Relaxed structures: Fm-3m Pd(111) on Pm-3m RuAl(111)

7 cells of Pd(111) on 3 of RuAl(111), with [12-3] along [1-21]; the film is strained by +0.1% and +0.1% in the plane and +0.1% along its normal. The learned potential PET-MAD placed the film on the substrate, for up to three pairs of terminations. DFT then relaxed up to 6 Å on each side of the interface, with the rest of the substrate held and the rest of the film rigid, and the same atoms of each slab alone.

The strained slab of Fm-3m Pd(111) alone (Pd42), relaxed in r2SCAN+rVV10:
42
Lattice="0 7.2962 0 -6.3187 -3.6481 0 0 0 25.6" pbc="T T F"
Pd -6.034 -2.035 7.211
Pd -1.518 -0.471 7.211
Pd -4.228 0.048 7.212
Pd -2.424 2.133 7.21
Pd -5.126 2.656 7.21
Pd -0.614 4.222 7.21
Pd -3.321 4.741 7.209
Pd -3.026 -1 9.464
Pd -5.735 -0.479 9.465
Pd -1.222 1.085 9.464
Pd -3.929 1.606 9.465
Pd -2.124 3.691 9.463
Pd -4.832 4.213 9.463
Pd -0.318 5.775 9.464
Pd -4.532 -1.526 11.686
Pd -0.018 0.038 11.687
Pd -2.727 0.559 11.687
Pd -5.435 1.08 11.687
Pd -0.922 2.644 11.687
Pd -3.63 3.165 11.686
Pd -1.824 5.25 11.687
Pd -6.037 -2.048 13.911
Pd -1.523 -0.485 13.911
Pd -4.231 0.037 13.911
Pd -2.426 2.121 13.911
Pd -5.134 2.642 13.911
Pd -0.621 4.206 13.911
Pd -3.329 4.727 13.911
Pd -3.027 -1.009 16.137
Pd -5.735 -0.487 16.137
Pd -1.222 1.076 16.137
Pd -3.93 1.597 16.137
Pd -2.124 3.682 16.137
Pd -4.832 4.203 16.137
Pd -0.319 5.766 16.137
Pd -4.529 -1.527 18.391
Pd -0.016 0.036 18.391
Pd -2.724 0.558 18.391
Pd -5.432 1.079 18.391
Pd -0.919 2.642 18.391
Pd -3.627 3.163 18.391
Pd -1.821 5.248 18.391

The interface (Al21Pd42Ru21), relaxed in r2SCAN+rVV10:
84
Lattice="0 7.2962 0 -6.3187 -3.6481 0 0 0 38.4" pbc="T T F"
Al -6.318 1.214 7.218
Al -2.105 1.214 7.218
Al -4.212 4.862 7.218
Ru -4.212 -0.001 7.925
Ru -2.106 3.647 7.925
Ru 0 7.295 7.925
Al -2.106 -1.216 8.834
Al -4.212 2.432 8.834
Al 0 2.432 8.834
Ru -4.213 -2.433 9.692
Ru -2.107 1.215 9.692
Ru -0.001 4.863 9.692
Al -4.213 0 10.529
Al 0 0 10.529
Al -2.107 3.648 10.529
Ru -2.106 -1.216 11.394
Ru -4.212 2.432 11.394
Ru 0 2.432 11.394
Al -4.212 -2.432 12.247
Al -2.106 1.216 12.247
Al 0 4.864 12.247
Ru -4.214 0.002 13.085
Ru -6.317 3.646 13.085
Ru -2.11 3.647 13.085
Al -2.106 -1.215 13.969
Al -4.214 2.431 13.983
Al -0.001 2.432 13.982
Ru -4.23 -2.411 14.864
Ru -2.08 1.221 14.864
Ru -0.011 4.838 14.866
Al -4.167 0.034 15.547
Al -6.313 3.591 15.547
Al -2.161 3.671 15.546
Ru -2.109 -1.217 16.611
Ru -4.213 2.432 16.58
Ru -0.006 2.436 16.747
Al -2.39 1.084 17.583
Al -6.294 1.527 17.582
Al -3.964 4.687 17.582
Ru -4.503 -0.2 17.98
Ru -0.036 0.347 17.979
Ru -1.795 3.504 17.98
Pd -2.106 6.076 19.38
Pd -4.853 -1.841 19.954
Pd -1.271 1.475 19.955
Pd -0.189 4.01 19.95
Pd -3.852 0.904 20.119
Pd -5.711 2.884 20.118
Pd -3.067 3.502 20.123
Pd -3.592 -0.747 22.209
Pd -0.954 -0.17 22.207
Pd 0 2.429 22.239
Pd -1.772 4.553 22.21
Pd -5.401 1.363 22.328
Pd -2.697 1.932 22.33
Pd -4.541 3.988 22.33
Pd -6.045 -2.788 24.516
Pd -5.102 -0.204 24.517
Pd -2.414 0.331 24.5
Pd -1.492 2.968 24.517
Pd -3.3 5.028 24.501
Pd -0.605 5.56 24.5
Pd -4.213 2.424 24.555
Pd -4.813 -1.748 26.755
Pd -3.911 0.858 26.755
Pd -1.203 1.379 26.755
Pd -5.716 2.943 26.755
Pd -3.008 3.464 26.755
Pd -0.3 3.985 26.755
Pd -2.105 6.07 26.755
Pd -6.316 -1.228 28.981
Pd -3.608 -0.707 28.981
Pd -0.9 -0.186 28.981
Pd -5.413 1.377 28.981
Pd -2.705 1.898 28.981
Pd -4.51 3.983 28.981
Pd -1.802 4.504 28.981
Pd -6.018 -2.792 31.235
Pd -5.115 -0.186 31.235
Pd -2.408 0.335 31.235
Pd -4.213 2.419 31.235
Pd -1.505 2.94 31.235
Pd -3.31 5.025 31.235
Pd -0.602 5.546 31.235
